Relaxed structures: P-62m TaN(10-11) on R-3c NaNO3(10-11)

2 cells of TaN(10-11) on 2 of NaNO3(10-11), with [1-210] along [1-210]; the film is strained by +3.0% and −3.0% in the plane and +0.3% along its normal. The learned potential PET-MAD placed the film on the substrate, for up to three pairs of terminations. DFT then relaxed up to 6 Å on each side of the interface, with the rest of the substrate held and the rest of the film rigid, and the same atoms of each slab alone.

The interface (48 N, 18 Na, 54 O and 30 Ta atoms), relaxed in r2SCAN+rVV10:
150
Lattice="5.0344 0 0 0 11.029 0 0 0 44.8" pbc="T T F"
O 2.868 3.897 6.622
Na 5.017 2.943 6.687
O 0.993 0.867 6.883
O 4.028 0.072 7.105
N 0.154 0.173 7.52
N 2.373 4.576 7.545
O 1.131 4.785 7.553
O 3.084 5.034 8.463
O 0.51 10.669 8.601
Na 2.519 0.819 8.705
Na 4.998 6.46 8.703
O 1.865 7.778 8.707
O 4.279 2.39 8.821
O 1.226 2.639 9.659
N 2.499 8.107 9.715
O 3.756 8.107 9.698
N 5.017 2.671 9.789
Na 0.002 9.757 10.72
O 3.203 0.174 10.808
Na 2.53 4.263 10.771
O 0.665 5.679 10.806
O 1.907 8.442 10.773
O 4.502 2.991 10.878
O 1.302 0.416 11.812
N 2.549 0.422 11.845
N 0.024 5.938 11.848
O 3.812 5.928 11.826
O 3.146 0.689 12.908
Na 0 2.067 12.909
O 1.888 3.446 12.909
O 0.629 6.203 12.908
Na 2.517 7.582 12.909
O 4.405 8.96 12.909
N 2.517 3.733 13.96
O 3.776 3.733 13.96
N 0 9.248 13.96
O 1.258 9.248 13.96
O 0.629 1.263 15.012
O 1.888 4.02 15.011
Na 0 5.399 15.012
O 3.146 6.778 15.012
O 4.405 9.535 15.011
Na 2.517 10.914 15.012
N 0 1.55 16.063
O 3.776 1.55 16.063
O 1.259 7.065 16.063
N 2.517 7.065 16.063
O 0.629 1.838 17.114
Na 2.517 3.216 17.114
O 4.405 4.595 17.115
O 3.146 7.352 17.114
Na 0 8.731 17.114
O 1.888 10.11 17.115
N 0 4.882 18.166
O 1.258 4.882 18.166
N 2.517 10.397 18.166
O 3.776 10.397 18.166
Na 0 1.034 19.217
O 3.146 2.412 19.218
O 4.405 5.17 19.217
Na 2.517 6.548 19.217
O 0.629 7.927 19.218
O 1.888 10.684 19.217
O 1.268 2.708 20.251
N 2.522 2.702 20.269
N 0.048 8.181 20.295
O 3.832 8.14 20.356
O 3.136 2.985 21.314
Na 0.039 4.319 21.31
O 1.978 5.781 21.32
O 0.713 8.472 21.314
Na 2.609 9.888 21.255
O 4.427 0.266 21.354
O 1.382 0.514 22.173
N 0.139 0.632 22.294
N 2.579 6.075 22.366
O 3.832 5.946 22.452
O 4.706 1.12 23.336
O 0.964 3.759 23.449
O 1.961 6.48 23.375
O 3.269 9.358 23.449
Na 0.079 7.843 23.502
Na 2.476 1.703 23.821
N 0.444 4.349 24.383
N 3.013 10.09 24.394
Na 3.259 5.127 24.861
O 1.195 8.343 25.423
O 3.687 2.921 25.459
O 1.153 4.262 25.484
O 3.581 9.694 25.495
N 2.108 0.75 26.679
N 4.586 6.249 26.679
Ta 0.636 7.919 27.046
Ta 3.15 2.408 27.086
Ta 0.577 4.681 27.512
Ta 3.1 10.204 27.478
N 2.555 4.519 27.639
N 0.046 10.03 27.624
Ta 0.63 1.008 27.989
Ta 3.132 6.533 28.015
N 4.715 3.039 28.434
N 2.2 8.554 28.408
N 2.11 2.174 29.092
N 4.625 7.69 29.09
Ta 3.085 4.027 29.597
Ta 0.565 9.541 29.586
N 0.04 0.623 30.029
Ta 3.064 0.645 30.037
N 2.555 6.144 30.037
Ta 0.542 6.159 30.035
Ta 0.567 2.736 30.398
Ta 3.084 8.255 30.398
N 4.634 4.619 30.971
N 2.118 10.134 30.966
N 2.112 3.768 31.503
N 4.631 9.283 31.501
Ta 0.57 0.132 32.041
Ta 3.086 5.648 32.043
N 0.041 2.237 32.452
Ta 3.063 2.234 32.455
Ta 0.546 7.748 32.455
N 2.558 7.752 32.452
Ta 0.563 4.342 32.861
Ta 3.08 9.857 32.861
N 2.122 0.704 33.411
N 4.639 6.218 33.411
N 2.121 5.378 33.943
N 4.638 10.892 33.943
Ta 0.568 1.732 34.501
Ta 3.085 7.246 34.501
N 0.04 3.839 34.894
Ta 3.066 3.868 34.923
Ta 0.549 9.382 34.923
N 2.557 9.354 34.894
Ta 3.087 0.417 35.316
Ta 0.57 5.931 35.316
N 2.126 2.294 35.846
N 4.643 7.809 35.846
N 4.673 1.424 36.411
N 2.156 6.938 36.411
Ta 0.543 3.45 36.929
Ta 3.06 8.965 36.929
Ta 3.047 5.293 37.337
Ta 0.53 10.808 37.337
N 2.509 0.014 37.425
N 5.026 5.529 37.425
Ta 3.062 2.117 37.619
Ta 0.545 7.631 37.619
N 2.136 3.759 38.233
N 4.654 9.274 38.233

The slab of R-3c NaNO3(10-11) alone (18 N, 18 Na and 54 O atoms), relaxed in r2SCAN+rVV10:
90
Lattice="5.0344 0 0 0 11.029 0 0 0 32" pbc="T T F"
Na 5.017 2.943 6.618
O 2.868 3.897 6.553
O 0.993 0.867 6.814
O 4.028 0.072 7.036
N 0.154 0.173 7.451
N 2.373 4.576 7.476
O 1.131 4.785 7.484
O 3.084 5.034 8.394
O 0.51 10.669 8.532
Na 2.519 0.819 8.636
Na 4.998 6.46 8.634
O 1.865 7.778 8.638
O 4.279 2.39 8.752
O 1.226 2.639 9.59
N 2.499 8.107 9.646
O 3.756 8.107 9.629
N 5.017 2.671 9.72
O 3.203 0.174 10.739
Na 2.53 4.263 10.702
O 0.665 5.679 10.737
O 1.907 8.442 10.705
Na 0.002 9.757 10.651
O 4.502 2.991 10.809
O 1.302 0.416 11.743
N 2.549 0.422 11.776
N 0.024 5.938 11.779
O 3.812 5.928 11.757
O 3.146 0.689 12.839
Na 0 2.067 12.84
O 1.888 3.446 12.84
O 0.629 6.203 12.839
Na 2.517 7.582 12.84
O 4.405 8.96 12.84
N 2.517 3.733 13.891
O 3.776 3.733 13.891
N 0 9.248 13.891
O 1.258 9.248 13.891
O 0.629 1.263 14.943
O 1.888 4.02 14.942
Na 0 5.399 14.943
O 3.146 6.778 14.943
O 4.405 9.535 14.942
Na 2.517 10.914 14.943
N 0 1.55 15.994
O 3.776 1.55 15.994
O 1.259 7.065 15.994
N 2.517 7.065 15.994
O 0.629 1.838 17.045
Na 2.517 3.216 17.046
O 4.405 4.595 17.046
O 3.146 7.352 17.045
Na 0 8.731 17.046
O 1.888 10.11 17.046
N 0 4.882 18.097
O 1.258 4.882 18.097
N 2.517 10.397 18.097
O 3.776 10.397 18.097
Na 0 1.034 19.149
O 3.146 2.412 19.149
O 4.405 5.17 19.148
Na 2.517 6.548 19.149
O 0.629 7.927 19.149
O 1.888 10.684 19.148
O 1.286 2.684 20.226
N 2.536 2.676 20.208
N 0.031 8.189 20.215
O 3.817 8.203 20.252
O 1.987 5.608 21.17
O 4.416 0.172 21.274
O 3.176 2.928 21.254
Na 0.01 4.342 21.285
O 0.692 8.434 21.251
Na 2.518 9.89 21.347
N 5 0.512 22.337
N 2.505 5.937 22.259
O 1.222 0.509 22.367
O 3.75 5.985 22.379
O 1.77 6.205 23.234
O 4.353 0.843 23.339
Na 2.45 2.166 23.358
Na 0.014 7.785 23.353
O 3.012 8.973 23.495
O 0.535 3.574 23.572
O 3.616 3.848 24.48
N 4.861 4.038 24.493
N 2.687 8.382 24.555
O 1.526 8.431 24.99
O 3.558 7.695 25.158
O 0.328 4.702 25.422
Na 2.461 5.664 25.404

The strained slab of P-62m TaN(10-11) alone (30 N and 30 Ta atoms), relaxed in r2SCAN+rVV10:
60
Lattice="5.0344 0 0 0 11.029 0 0 0 25.6" pbc="T T F"
N 2.27 0.8 7.053
N 4.788 6.315 7.053
Ta 3.196 2.445 7.615
Ta 0.679 7.959 7.615
N 2.658 4.601 7.891
Ta 0.669 4.778 7.947
N 0.141 10.115 7.891
Ta 3.187 10.292 7.947
Ta 0.665 1.166 8.301
Ta 3.182 6.681 8.301
N 4.786 3.167 8.882
N 2.269 8.682 8.882
N 2.246 2.277 9.414
N 4.764 7.792 9.414
Ta 3.216 4.165 9.936
Ta 0.699 9.68 9.936
Ta 3.209 0.745 10.364
N 0.186 0.751 10.361
Ta 0.692 6.259 10.364
N 2.703 6.266 10.361
Ta 0.701 2.839 10.76
Ta 3.218 8.354 10.76
N 4.766 4.72 11.316
N 2.249 10.235 11.316
N 2.247 3.88 11.847
N 4.764 9.395 11.847
Ta 0.707 0.25 12.385
Ta 3.224 5.765 12.385
Ta 3.2 2.348 12.801
N 0.177 2.351 12.799
Ta 0.682 7.862 12.801
N 2.694 7.866 12.799
Ta 0.7 4.456 13.208
Ta 3.217 9.971 13.208
N 2.258 0.818 13.759
N 4.775 6.332 13.759
N 2.258 5.492 14.29
N 4.775 11.006 14.29
Ta 0.704 1.846 14.848
Ta 3.221 7.36 14.848
N 0.177 3.953 15.241
N 2.694 9.468 15.241
Ta 3.203 3.982 15.27
Ta 0.686 9.496 15.27
Ta 3.223 0.531 15.663
Ta 0.706 6.045 15.663
N 2.262 2.408 16.193
N 4.779 7.923 16.193
N 4.81 1.538 16.758
N 2.292 7.052 16.758
Ta 0.679 3.564 17.276
Ta 3.196 9.079 17.276
Ta 3.184 5.407 17.684
Ta 0.666 10.922 17.684
N 2.646 0.128 17.772
N 0.128 5.643 17.772
Ta 3.198 2.231 17.966
Ta 0.681 7.745 17.966
N 2.273 3.873 18.58
N 4.79 9.388 18.58
